Relaxed structures: Pnma BaCeO3(010) on Fm-3m SnTe(100)

1 cell of BaCeO3(010) on 2 of SnTe(100), with [001] along [001]; the film is strained by +2.1% and +1.7% in the plane and −1.2% along its normal. The learned potential PET-MAD placed the film on the substrate, for up to three pairs of terminations. DFT then relaxed up to 6 Å on each side of the interface, with the rest of the substrate held and the rest of the film rigid, and the same atoms of each slab alone.

The interface (10 Ba, 10 Ce, 30 O, 14 Sn and 14 Te atoms), relaxed in r2SCAN+rVV10:
78
Lattice="4.4811 4.4811 0 -4.4811 4.4811 0 0 0 56" pbc="T T F"
Te 2.231 2.232 7.23
Te 2.231 6.713 7.23
Sn 0 0.02 7.334
Sn 0 4.501 7.334
Sn 2.232 2.244 10.251
Te -0.016 4.472 10.317
Te 4.465 4.472 10.317
Sn 2.232 6.725 10.251
Sn 0 0 13.551
Te -2.241 2.241 13.551
Te 2.24 2.24 13.551
Sn 0 4.481 13.551
Te 0 0 16.719
Sn -2.24 2.24 16.719
Sn 2.24 2.24 16.719
Te 0 4.481 16.719
Sn 0 0 19.888
Te -2.241 2.241 19.888
Te 2.24 2.24 19.888
Sn 0 4.481 19.888
Sn -2.337 6.62 23.033
Sn 2.296 6.607 23.046
Te -0.003 8.927 23.016
Te -0.003 4.475 23.119
Te -2.199 2.23 26.145
Sn -0.1 4.523 26.125
Te -2.237 6.72 26.131
Sn 0.052 0.679 27.43
O 0.032 2.108 29.003
Ce -2.274 2.582 29.404
Ce 2.337 2.559 29.406
O -2.109 4.771 29.476
O 2.179 4.771 29.718
O 0.033 7.064 29.918
Ba -0.037 0.413 31.475
O 1.83 2.387 31.49
O -1.699 2.694 31.482
Ba 0.049 4.807 31.511
O 0.052 7.255 33.311
O 2.062 4.802 33.402
Ce -2.188 2.539 33.679
Ce 2.31 2.563 33.678
O 0.051 2.309 34.028
O -1.936 4.797 34.02
Ba 0.177 0.251 35.83
O 2.581 3.006 35.828
Ba 0.119 4.671 35.829
O 1.837 6.769 35.83
O 0.051 2.313 37.63
O -1.935 4.797 37.634
Ce -2.194 2.561 37.993
Ce 2.288 2.561 37.993
O 2.034 4.805 38.35
O 0.044 7.296 38.357
Ba -0.083 0.391 40.159
O 1.996 2.117 40.158
O -1.748 2.836 40.158
Ba -0.028 4.93 40.157
O 2.033 4.806 41.961
O 0.044 7.299 41.96
Ce -2.195 2.56 42.322
Ce 2.288 2.562 42.322
O 0.051 2.309 42.686
O -1.936 4.797 42.677
Ba 0.181 0.221 44.462
O 2.544 3.034 44.502
Ba 0.15 4.668 44.458
O 1.814 6.786 44.503
O 0.074 2.044 46.416
O -1.679 4.771 46.412
Ce -2.231 2.549 46.7
Ce 2.297 2.597 46.7
O 1.821 4.795 47.056
O 0.05 7.504 47.06
Ba -0.021 0.628 48.685
Ba -0.262 4.869 48.681
O -1.654 2.744 48.752
O -2.38 6.499 48.752

The strained slab of Pnma BaCeO3(010) alone (10 Ba, 10 Ce and 30 O atoms), relaxed in r2SCAN+rVV10:
50
Lattice="4.4811 4.4811 0 -4.4811 4.4811 0 0 0 33.6" pbc="T T F"
Ce 2.245 2.526 7.141
Ce -2.187 2.572 7.141
O 0.044 2.564 7.068
O -2.228 4.771 7.092
O 2.281 4.778 7.45
O 0.037 7.017 7.455
Ba 0.008 0.319 9.147
Ba 0.023 4.806 9.149
O 2.012 2.238 9.221
O -1.879 2.78 9.221
O 2.013 4.773 11.098
O 0.04 7.281 11.082
Ce -2.203 2.51 11.427
Ce 2.306 2.537 11.426
O 0.043 2.281 11.772
O -1.944 4.769 11.764
Ba 0.169 0.223 13.574
O 2.573 2.979 13.572
Ba 0.111 4.643 13.573
O 1.829 6.741 13.574
O 0.042 2.286 15.374
O -1.943 4.769 15.379
Ce -2.203 2.533 15.737
Ce 2.28 2.534 15.737
O 2.026 4.777 16.094
O 0.035 7.268 16.101
Ba -0.091 0.363 17.903
O 1.988 2.089 17.902
O -1.756 2.808 17.902
Ba -0.036 4.902 17.901
O 2.024 4.778 19.706
O 0.036 7.271 19.704
Ce -2.203 2.532 20.067
Ce 2.279 2.534 20.066
O 0.043 2.281 20.43
O -1.944 4.769 20.422
Ba 0.173 0.193 22.206
O 2.536 3.006 22.246
Ba 0.141 4.64 22.202
O 1.806 6.758 22.247
O 0.066 2.016 24.16
O -1.687 4.744 24.156
Ce -2.239 2.522 24.444
Ce 2.289 2.57 24.444
O 1.813 4.767 24.8
O 0.042 7.476 24.804
Ba -0.029 0.6 26.429
Ba -0.27 4.841 26.425
O -1.663 2.716 26.496
O -2.388 6.471 26.496

The interface (10 Ba, 10 Ce, 30 O, 14 Sn and 14 Te atoms), relaxed in r2SCAN+rVV10:
78
Lattice="4.4811 4.4811 0 -4.4811 4.4811 0 0 0 56" pbc="T T F"
Te 2.231 2.232 7.282
Te 2.231 6.713 7.282
Sn 0 0.02 7.386
Sn 0 4.501 7.386
Sn 2.232 2.244 10.304
Sn 2.232 6.725 10.304
Te -0.016 4.472 10.369
Te 4.465 4.472 10.369
Sn 0 0 13.603
Te -2.241 2.241 13.603
Te 2.24 2.24 13.603
Sn 0 4.481 13.603
Te 0 0 16.772
Sn -2.24 2.24 16.772
Sn 2.24 2.24 16.772
Te 0 4.481 16.772
Sn 0 0 19.94
Te -2.241 2.241 19.94
Te 2.24 2.24 19.94
Sn 0 4.481 19.94
Sn 2.206 2.244 23.118
Sn 2.204 6.668 23.082
Te 0.018 8.934 23.08
Te -0.002 4.444 23.22
Te 2.217 6.693 26.149
Sn -0.289 4.431 26.238
Te -2.225 6.657 26.247
Sn 4.1 4.559 26.913
O 3.885 4.721 29.056
Ba 1.006 2.442 29.42
O -1.187 4.006 29.368
Ba 1.194 6.921 29.414
O 1.249 4.82 31.035
O -1.347 6.788 31.026
Ce -1.024 4.535 31.371
Ce 3.454 4.499 31.363
O -0.706 2.217 31.708
O -3.281 4.165 31.658
O 3.012 4.232 33.533
O -0.75 4.958 33.544
Ba 1.305 2.132 33.582
Ba 1.37 6.652 33.573
O -0.759 2.255 35.348
O -3.255 4.252 35.344
Ce -1.018 4.5 35.707
Ce 3.462 4.5 35.707
O 1.219 4.753 36.071
O -1.272 6.744 36.064
Ba 1.147 2.387 37.871
O -1.31 4.056 37.872
O 3.909 4.774 37.872
Ba 1.092 6.811 37.873
O 1.22 4.757 39.674
O -1.273 6.744 39.675
Ce -1.018 4.5 40.035
Ce 3.462 4.499 40.036
O -0.76 2.255 40.391
O -3.255 4.248 40.4
Ba 1.294 2.129 42.201
O 3.012 4.226 42.201
O -0.724 4.945 42.199
Ba 1.353 6.671 42.201
O -0.759 2.255 44.006
O -3.255 4.252 44.002
Ce -1.018 4.5 44.364
Ce 3.462 4.5 44.364
O 1.215 4.781 44.687
O -1.3 6.745 44.674
O -1.285 4.186 46.542
O 3.783 4.755 46.54
Ba 1.198 2.308 46.652
Ba 1.175 6.766 46.657
O 1.21 4.505 48.316
O -1.028 6.74 48.315
Ce -1.065 4.496 48.65
O -1.06 2.248 48.664
O -3.26 4.535 48.677
Ce 3.471 4.55 48.653

The strained slab of Pnma BaCeO3(010) alone (10 Ba, 10 Ce and 30 O atoms), relaxed in r2SCAN+rVV10:
50
Lattice="4.4811 4.4811 0 -4.4811 4.4811 0 0 0 33.6" pbc="T T F"
O -1.225 3.975 7.117
O 3.957 4.675 7.117
Ba 0.911 2.325 7.236
Ba 1.126 7.021 7.236
O 1.195 4.935 8.851
O -1.484 6.737 8.853
Ce -1.031 4.521 9.173
Ce 3.411 4.482 9.173
O -0.584 2.23 9.47
O -3.26 4.033 9.471
Ba 1.303 2.104 11.389
O 2.993 4.232 11.371
O -0.776 4.935 11.371
Ba 1.347 6.629 11.388
O -0.775 2.239 13.172
O -3.27 4.237 13.167
Ce -1.033 4.485 13.53
Ce 3.447 4.484 13.53
O 1.204 4.738 13.894
O -1.287 6.728 13.887
Ba 1.132 2.372 15.694
O -1.325 4.04 15.695
O 3.893 4.759 15.695
Ba 1.077 6.795 15.696
O 1.204 4.741 17.497
O -1.288 6.729 17.498
Ce -1.034 4.485 17.859
Ce 3.446 4.483 17.86
O -0.776 2.239 18.215
O -3.27 4.232 18.223
Ba 1.279 2.113 20.024
O 2.997 4.211 20.024
O -0.74 4.93 20.023
Ba 1.337 6.656 20.025
O -0.775 2.239 21.829
O -3.27 4.237 21.825
Ce -1.033 4.485 22.188
Ce 3.447 4.484 22.188
O 1.2 4.765 22.51
O -1.316 6.729 22.497
O -1.3 4.17 24.365
O 3.767 4.74 24.363
Ba 1.183 2.292 24.475
Ba 1.16 6.751 24.48
O 1.194 4.49 26.139
O -1.044 6.724 26.138
O -1.076 2.233 26.488
O -3.275 4.519 26.5
Ce -1.08 4.481 26.473
Ce 3.456 4.535 26.476
